Relaxed structures: amorphous As37Ge24Se39

A learned potential made each cell by melting and quenching, and DFT then relaxed it at 0 K.

A cell of the glass, with its volume free (As36Ge23Se38), relaxed in r2SCAN+rVV10:
97
Lattice="13.8982 0 0 0 13.8982 0 0 0 13.8982" pbc="T T T"
Se 3.985 13.322 0.039
Se 3.259 2.905 0.14
As 13.871 10.608 0.13
Ge 9.489 0.806 0.269
As 11.868 7.461 0.378
As 7.187 1.879 0.551
Se 2.114 9.573 0.598
Se 10.809 2.674 0.986
As 10.146 12.557 1.327
As 0.299 12.758 1.372
Ge 5.607 0.182 1.649
Se 1.532 6.298 1.83
As 12.764 9.204 1.875
Se 6.651 11.94 1.869
As 5.213 5.9 2.026
Ge 7.692 6.044 2.074
Se 8.175 8.405 2.053
Se 0.332 2.782 2.157
Se 11.662 5.864 2.177
As 1.201 8.577 2.601
Ge 12.084 1.699 2.725
As 12.125 13.105 2.701
As 5.142 3.688 3.119
Ge 13.742 5.233 3.127
As 8.505 12.601 3.218
Ge 3.902 0.516 3.652
Se 8.127 1.065 3.679
Se 8.64 4.774 3.813
Ge 1.951 2.089 3.94
Se 3.315 12.093 3.856
As 3.046 4.336 4.434
Ge 9.79 10.711 4.691
Se 11.564 2.587 4.894
As 6.603 4.337 5.003
As 1.17 12.104 4.976
As 0.463 0.588 5.298
Se 13.888 5.032 5.354
Se 5.846 6.598 5.413
Ge 9.768 1.127 5.457
Se 8.128 9.178 5.657
Se 12.213 9.584 5.708
Se 6.337 12.455 5.762
Se 4.388 0.982 6.062
As 10.122 12.736 6.365
Ge 3.613 3.198 6.544
Se 10.292 6.452 6.636
Ge 12.654 11.952 6.595
Ge 6.495 10.376 6.902
As 8.652 2.691 7.041
Se 4.277 9.526 7.075
Se 2.67 6.593 7.5
As 1.845 11.796 7.469
Ge 7.952 12.929 7.46
As 1.487 0.5 7.559
Ge 4.984 6.244 7.606
Ge 11.487 8.29 7.569
Se 1.525 3.335 7.8
Se 5.322 3.922 8.056
Se 7.326 1.172 8.286
Se 13.162 0.723 8.62
Se 10.471 2.961 8.562
Ge 10.687 5.322 8.679
Se 13.719 11.021 8.711
Se 10.097 9.718 8.857
As 13.445 7.706 8.985
As 7.44 11.15 9.054
As 13.064 5.316 9.219
Se 6.12 7.374 9.386
Ge 4.37 9.001 9.461
Ge 2.056 6.091 9.834
As 5.577 12.629 9.777
Ge 2.074 3.012 10.199
Ge 13.459 12.97 10.265
As 2.943 0.7 10.524
Se 9.237 6.115 10.457
As 3.9 4.557 10.726
Se 2.574 8.287 10.792
Ge 10.244 8.258 10.76
Se 9.122 12.995 10.819
Se 4.558 10.832 10.98
As 12.654 8.604 11.154
As 12.48 4.899 11.573
Se 0.188 3.099 11.709
As 10.376 0.885 11.83
As 1.507 13.016 11.752
As 6.938 13.07 11.876
As 6.621 1.648 12.07
As 11.958 12.921 12.281
Se 9.019 9.522 12.369
Ge 4.228 1.338 12.521
As 13.669 6.854 12.582
As 3.024 5.082 12.994
Se 5.642 7.752 13.027
As 13.822 0.333 13.3
As 5.424 5.372 13.512
Ge 7.945 7.839 13.641
Se 8.755 5.596 13.826

A cell of the glass, with its volume free (As36Ge24Se38), relaxed in r2SCAN+rVV10:
98
Lattice="13.8996 0 0 0 13.8996 0 0 0 13.8996" pbc="T T T"
As 1.45 0.42 0
Ge 3.397 12.81 0.148
Se 4.459 7.415 0.337
As 2.613 9.039 0.393
Se 6.547 3.894 0.535
As 5.524 0.015 0.589
Se 11.666 7.473 0.643
Se 8.667 0.731 1.24
Ge 13.131 9.198 1.443
As 2.014 2.264 1.55
As 5.972 10.793 1.645
As 3.515 10.932 1.791
As 0.216 13.129 1.78
Se 12.381 0.86 1.881
Ge 13.457 3.163 1.917
Se 10.271 4.048 1.896
Ge 8.177 2.881 2.028
Se 7.951 7.123 1.974
As 1.237 6.094 2.099
Ge 3.808 5.696 2.236
Ge 5.851 8.349 2.194
Ge 4.61 1.816 2.258
Se 9.541 11.334 2.467
As 1.394 8.505 2.553
Ge 11.618 10.359 3.062
Ge 1.622 0.585 3.332
Se 3.839 13.78 3.749
Se 4.474 7.479 3.901
Ge 8.848 7.732 4.079
Se 7.073 2.826 4.177
Se 11.164 8.315 4.229
Se 10.177 0.841 4.322
Se 13.179 3.465 4.354
Ge 0.917 5.159 4.363
Se 3.042 3.97 4.532
Se 12.898 11.851 4.466
Ge 8.456 11.275 4.612
Se 6.747 12.904 4.686
Se 7.251 9.279 5.004
Ge 8.045 0.931 5.337
As 2.229 11.379 5.328
Se 8.958 5.851 5.535
As 0.671 1.09 5.619
Ge 11.252 13.074 5.647
Se 1.107 9.431 6.168
As 2.767 2.312 6.252
As 0.232 6.356 6.437
As 3.503 9.559 6.468
Se 9.822 11.413 6.537
As 1.872 13.182 6.995
As 2.599 6.372 7.142
As 10.518 6.885 7.093
Se 5.738 2.751 7.273
As 12.063 0.645 7.384
Se 5.579 6.549 7.556
Se 13.585 4.353 7.747
As 7.788 1.566 7.768
Ge 2.071 4.043 7.925
Se 9.131 8.386 8.315
As 10.513 4.782 8.442
Ge 13.732 13.048 8.35
As 6.935 13.184 8.582
Se 4.608 13.555 8.651
As 10.214 0.009 8.915
As 3.187 9.882 8.899
Ge 7.442 6.9 9.013
Se 8.275 4.682 9.187
As 2.271 7.588 9.315
Se 12.873 11.02 9.272
As 4.975 1.976 9.413
As 5.647 9.863 9.458
Ge 4.469 6.641 9.72
Se 0.672 0.679 10.036
As 2.832 3.076 10.1
Se 10.7 1.988 10.172
Se 11.854 7.946 10.524
Ge 11.159 12.18 10.485
Ge 11.518 5.596 10.598
As 6.189 7.908 10.903
Se 4.289 4.707 11.13
As 13.736 4.584 11.221
Se 9.47 10.626 11.195
As 6.869 13.249 11.195
Ge 12.653 1.248 11.358
Ge 5.396 11.254 11.489
Se 3.144 11.785 11.867
As 5.497 1.116 12.319
As 7.233 2.914 12.359
Se 9.94 5.399 12.378
Se 0.887 6.369 12.434
Se 11.92 13.192 12.497
Ge 12.966 7.929 12.603
As 9.175 1.468 12.938
As 8.427 12.031 12.861
As 13.076 3.01 13.017
Se 13.618 10.151 13.172
As 6.787 10.177 13.264
Ge 10.643 3.422 13.489

A cell of the glass, with its volume free (As38Ge24Se40), relaxed in r2SCAN+rVV10:
102
Lattice="14.1862 0 0 0 14.1862 0 0 0 14.1862" pbc="T T T"
Se 10.085 4.814 0.008
Ge 11.647 3.065 0.135
Ge 2.593 13.137 0.123
As 4.974 2.415 0.206
Se 11.459 9.554 0.321
As 9.096 12.764 0.505
Ge 11.4 11.947 0.665
Se 6.341 5.431 0.826
Ge 9.223 9.06 0.974
Se 0.485 13.584 1.324
As 5.891 11.439 1.363
As 3.886 0.628 1.569
Se 12.953 6.34 1.986
Se 6.051 13.796 1.985
As 8.245 11.065 2.065
Se 1.945 4.123 2.157
Ge 10.637 5.579 2.233
Se 3.817 7.808 2.235
Se 12.295 2.545 2.468
As 6.09 7.019 2.652
As 0.02 10.076 2.74
Se 8.695 2.559 2.837
Se 9.276 7.461 2.784
Ge 13.891 4.38 2.876
Se 2.868 11.871 2.982
As 11.833 12.533 3.067
As 11.943 10.157 3.729
Ge 4.999 11.168 3.681
As 5.413 2.748 3.753
Ge 10.541 3.698 3.975
As 9.579 13.13 3.985
As 0.474 8.169 4.325
Ge 5.678 5.187 4.411
Ge 2.913 7.8 4.393
Ge 2.35 4.114 4.54
Ge 1.037 11.437 4.532
Ge 7.6 2.571 4.984
Se 0.072 4.177 5.223
Se 3.593 2.209 5.25
As 5.9 12.787 5.323
Se 0.895 13.682 5.324
As 10.869 0.473 5.438
As 4.284 9.639 5.478
Se 9.48 11.208 5.456
As 3.637 5.844 5.705
Se 7.628 4.872 5.817
As 6.505 8.7 5.844
As 12.429 10.371 6.169
As 0.68 9.737 6.286
Ge 7.293 11.069 6.409
As 8.606 0.799 6.56
As 3.974 12.021 6.622
Ge 12.076 12.83 6.843
Se 11.241 5.32 6.99
Se 9.502 8.584 7.196
As 0.165 13.554 7.626
Se 12.698 1.907 7.897
Se 5.838 7.616 7.893
As 5.572 1.764 8.111
As 8.96 2.363 8.407
Ge 10.859 7.118 8.466
Se 0.912 11.445 8.538
Ge 12.547 4.156 8.566
Se 0.587 4.982 8.741
As 7.343 11.87 8.765
Se 4.895 12.082 8.797
As 4.543 3.845 8.866
Ge 7.94 8.115 8.931
Se 10.79 12.813 8.878
As 3.281 1.68 9.025
Se 12.721 8.437 9.016
Ge 10.875 1.031 9.356
As 7.32 1.115 9.796
Se 2.14 8.146 9.938
Ge 0.116 6.949 9.99
Se 9.261 6.493 10.115
As 7.106 9.919 10.326
Se 11.655 4.176 10.764
Ge 1.571 12.398 10.758
As 5.307 3.992 11.204
Se 6.07 6.236 11.157
As 3.98 0.844 11.254
As 13.494 2.624 11.275
Se 3.471 10.913 11.513
As 12.117 0.521 11.577
As 7.437 2.782 11.601
As 9.155 10.16 11.695
Se 13.865 6.815 12.305
Ge 1.769 8.042 12.332
Se 0.021 11.047 12.379
Se 1.884 0.684 12.496
As 3.298 2.814 12.585
Se 8.158 12.185 12.558
As 8.244 8.248 13.076
Se 6.665 1.147 13.215
Se 10.56 1.234 13.242
Ge 5.262 6.756 13.341
Se 2.985 6.24 13.418
As 2.129 10.364 13.415
Se 13.851 3.255 13.526
Se 6.008 9.003 13.583
Ge 13.27 13.118 13.599

A cell of the glass, with its volume free (As36Ge24Se38), relaxed in r2SCAN+rVV10:
98
Lattice="13.9111 0 0 0 13.9111 0 0 0 13.9111" pbc="T T T"
Se 3.465 6.699 0.078
As 11.025 0.239 0.678
Se 1.39 11.236 0.804
As 6.287 12.101 0.79
Ge 12.929 10.75 1.08
Se 5.862 3.366 1.168
Ge 13.819 5.24 1.261
As 0.488 7.667 1.29
Se 4.447 13.503 1.502
As 1.895 3.718 1.609
Se 0.439 1.868 2.05
As 5.122 9.136 2.175
Se 9.69 11.102 2.195
Se 7.468 8.576 2.295
As 4.235 6.793 2.415
Se 12.552 8.765 2.364
As 11.672 12.465 2.389
Se 10.121 3.288 2.506
Ge 5.642 1.382 2.573
Ge 12.055 4.6 2.989
Ge 7.458 12.057 3.014
Se 7.8 0.627 3.164
Ge 2.029 7.625 3.18
Se 2.064 9.92 3.859
Ge 13.2 2.662 4.218
As 7.348 4.778 4.206
Se 11.295 6.408 4.3
Se 1.447 13.089 4.312
Se 4.251 2.154 4.363
Se 11.372 1.035 4.615
Ge 7.621 8.519 4.691
As 9.253 3.246 4.777
Se 0.951 6.258 4.801
As 9.529 9.951 5.404
As 5.348 8.874 5.548
Ge 0.462 0.946 5.616
Ge 5.681 3.659 5.61
As 8.193 12.006 5.635
Se 5.047 12.983 5.78
As 7.941 6.413 5.938
Ge 1.107 9.545 5.968
Ge 10.536 5.037 6.194
As 4.261 5.556 6.26
Se 12.83 10.21 6.299
Ge 2.769 12.922 6.255
As 12.301 0.059 6.611
Ge 6.103 10.993 6.557
Se 12.935 3.876 6.656
As 1.929 7.365 6.66
Se 2.126 1.014 7.35
As 5.933 7.095 7.258
Se 6.51 2.518 7.579
Se 2.387 10.907 7.605
Se 9.433 9.204 7.724
Se 9.028 12.829 7.782
Ge 12.121 2.076 8.043
As 3.032 4.363 8.053
Ge 13.793 11.355 8.333
Se 9.918 2.852 8.49
Ge 0.518 6.89 8.632
Se 6.148 10.781 8.916
Se 12.311 5.818 8.989
Ge 4.854 3.101 9.195
As 8.545 10.963 9.166
As 13.749 9.007 9.734
Se 2.45 5.937 9.806
As 8.461 1.34 9.858
As 8.427 6.081 9.874
Se 11.507 12.623 9.893
Se 13.528 1.926 9.997
Se 3.575 1.265 10.08
Ge 11.809 7.601 10.518
As 9.367 8.181 10.727
Se 1.322 12.136 10.949
As 6.23 6.344 10.977
Ge 10.247 0.302 11.225
As 5.978 3.904 11.303
As 9.799 4.604 11.296
Se 6.577 13.633 11.542
As 1.071 8.196 11.704
As 11.944 2.033 11.819
Ge 12.987 12.447 11.759
As 8.18 2.857 11.858
Se 4.171 10.221 12.113
As 4.381 0.479 12.202
Ge 1.814 10.394 12.536
Se 13.373 5.108 12.807
As 12.848 7.448 12.776
Se 12.056 10.469 12.76
As 9.566 12.755 13.133
Ge 4.626 2.76 13.16
Se 2.288 3.24 13.157
As 9.111 7.884 13.152
As 13.135 0.441 13.297
As 6.827 6.948 13.289
Se 9.713 5.61 13.538
Ge 4.97 8.572 13.654
As 7.53 0.107 13.773

A cell of the glass, with its volume free (As38Ge24Se40), relaxed in r2SCAN+rVV10:
102
Lattice="14.1593 0 0 0 14.1593 0 0 0 14.1593" pbc="T T T"
As 2.28 5.529 0.606
Se 10.992 13.677 0.57
Se 9.799 10.532 0.747
Ge 2.213 12.248 0.686
As 11.13 5.014 0.952
Se 4.197 4.168 1.135
Ge 4.794 9.54 1.173
Ge 12.336 1.372 1.295
Se 4.08 13.622 1.254
Ge 7.807 9.5 1.384
Se 0.491 0.7 1.488
As 14.092 7.802 1.782
Se 0.778 4.168 1.96
As 7.681 3.091 2.145
As 13.04 11.311 2.156
As 7.454 0.658 2.36
Ge 13.073 5.63 2.372
Se 6.257 10.992 2.396
Ge 9.796 0.01 2.578
Ge 10.022 3.617 2.687
Se 8.002 7.483 2.659
Se 3.944 7.948 2.699
As 12.167 9.018 2.716
As 1.327 11.138 2.699
As 11.338 1.748 3.505
Ge 3.716 13.811 3.599
As 0.704 0.912 3.915
Ge 5.94 7.437 3.864
As 3.029 1.967 4.024
As 12.756 12.584 4.242
Se 5.497 5.15 4.394
Se 9.937 5.148 4.488
Ge 10.322 12.684 4.54
As 1.657 12.808 4.45
As 12.331 5.098 4.751
As 13.515 8.672 4.758
Ge 7.42 14.105 4.85
Se 5.325 12.918 5.075
Se 10.03 10.427 5.375
As 2.49 9.397 5.564
Ge 12.417 10.635 5.679
Se 2.079 7.03 5.75
Se 6.427 8.672 5.842
As 11.908 7.228 5.944
Se 7.126 2.116 6.221
As 3.344 1.378 6.418
Se 10.016 14.07 6.475
As 5.753 5.407 6.756
As 12.328 0.512 6.896
As 4.577 9.865 6.888
As 1.02 1.532 7.02
Ge 4.951 3.109 7.103
As 11.779 2.923 7.232
As 0.018 3.794 7.228
Ge 3.61 6.403 7.472
Ge 1.37 10.301 7.649
Se 13.164 6.737 7.941
Se 13.21 10.932 7.927
Se 2.653 12.295 8.161
Ge 7.027 1.082 8.416
Se 6.489 12.926 8.426
As 9.082 6.981 8.46
As 4.193 8.315 8.823
Se 2.739 4.764 9.009
Se 8.763 4.694 9.198
Se 9.86 11.22 9.227
As 12.65 0.216 9.353
As 0.881 1.132 9.439
Se 5.398 2.495 9.364
Se 1.877 8.763 9.409
Ge 11.379 7.295 9.462
Se 9.009 1.013 9.709
As 11.84 2.567 9.699
As 0.004 3.49 9.706
Ge 8.327 12.873 9.948
Ge 3.116 11.768 10.44
Se 8.206 7.829 10.541
Se 5.106 10.565 10.716
As 12.383 9.123 10.818
As 2.827 6.088 11.085
As 11.102 11.184 11.303
Ge 9.121 5.735 11.356
As 11.589 5.768 11.391
Se 1.023 11.275 11.492
Se 5.015 5.627 11.845
Se 3.552 13.705 11.79
Se 2.629 2.607 12.257
Se 7.981 12.603 12.293
As 1.398 4.614 12.534
Ge 9.067 10.244 12.506
Se 10.103 2.491 12.642
As 1.338 13.34 12.745
Se 6.367 1.924 12.841
As 11.633 7.827 12.8
Ge 5.526 11.604 12.932
Ge 4.65 3.568 13.04
Se 7.902 5.475 13.384
Se 13.938 7.768 13.545
Se 6.454 8.977 13.588
As 12.128 3.222 13.769
Ge 8.155 3.147 13.886
Se 3.059 10.157 13.851

A cell of the glass, with its volume free (As36Ge24Se38), relaxed in r2SCAN+rVV10:
98
Lattice="13.8831 0 0 0 13.8831 0 0 0 13.8831" pbc="T T T"
As 3.188 6.041 0.063
Se 11.97 13.141 0.148
Se 4.348 1.813 0.162
Ge 7.722 8.518 0.307
Se 9.71 7.029 0.608
Ge 11.529 3.15 0.686
As 9.023 3.382 0.678
As 8.23 1.034 0.765
Se 1.48 4.598 1.012
Ge 3.738 9.71 1.3
As 0.437 11.061 1.45
Ge 2.602 2.607 1.615
Ge 12.078 9.997 1.684
As 5.952 0.924 1.82
Se 0.813 1.04 1.797
Se 1.556 8.936 1.837
Se 6.073 5.026 1.863
Se 3.979 11.918 2.141
Se 5.073 8.272 2.693
As 11.861 4.285 2.822
Se 12.432 7.887 2.803
As 9.366 4.357 2.946
As 8.981 0.232 2.976
As 11.494 0.325 2.967
Ge 5.759 2.997 3.062
Se 10.311 10.757 3.116
Se 3.495 2.754 3.832
As 12.471 2.264 4.133
As 7.011 11.458 4.071
Ge 9.038 2.3 4.262
Ge 10.936 8.851 4.412
As 3.563 11.232 4.442
Se 8.942 7.516 4.621
As 5.424 9.606 4.643
As 1.761 7.282 4.931
As 0.812 4.878 5.021
Se 0.062 10.779 5.016
Se 6.867 2.941 5.143
As 5.283 12.883 5.18
Se 1.51 0.327 5.341
As 11.087 13.375 5.306
Ge 5.279 6.465 5.643
Se 12.493 5.663 5.782
As 10.812 1.907 5.953
Ge 13.464 12.919 5.976
Se 8.271 11.296 6.158
Ge 13.662 7.662 6.352
As 12.236 9.66 6.358
Ge 4.06 4.137 6.463
Se 3.305 7.537 6.733
Ge 8.783 6.743 6.882
Ge 1.35 1.851 7.202
As 1.685 4.271 7.228
Se 9.449 4.461 7.181
As 4.734 1.847 7.295
Ge 6.239 11.918 7.278
Se 6.614 7.086 7.688
As 8.447 0.848 7.866
Se 10.345 8.015 8.168
Se 13.174 1.43 8.295
Se 11.062 12.401 8.415
As 13.411 12.893 8.44
Ge 7.973 3.139 8.591
Se 5.583 3.639 8.731
Se 0.358 7.607 8.67
As 5.35 10.061 8.699
Se 2.971 1.28 8.833
As 6.417 13.81 8.85
Ge 12.11 6.739 9.264
Se 12.063 4.35 9.431
Ge 10.361 0.633 9.556
Se 3.67 11.604 9.576
Se 7.185 10.149 10.259
As 1.817 5.344 10.73
Ge 7.29 12.54 10.722
As 8.591 5.824 10.756
Se 8.612 3.422 10.904
As 5.018 6.324 10.898
Ge 13.599 4.129 11.294
Se 11.901 7.951 11.304
As 3.445 8.266 11.275
Se 9.263 13.528 11.495
Se 0.084 1.785 11.682
Ge 4.004 11.695 11.922
As 3.772 4.511 12.08
As 12.365 11.738 12.105
Ge 10.42 6.402 12.35
As 1.571 7.171 12.446
As 6.931 6.483 12.501
Se 1.987 12.751 12.627
Se 5.823 13.077 12.558
As 4.75 9.575 12.915
As 0.641 10.75 12.872
Se 12.332 5.058 13.225
As 11.126 9.887 13.267
Se 8.869 10.589 13.403
Ge 6.588 4.105 13.517
Ge 13.132 1.372 13.872
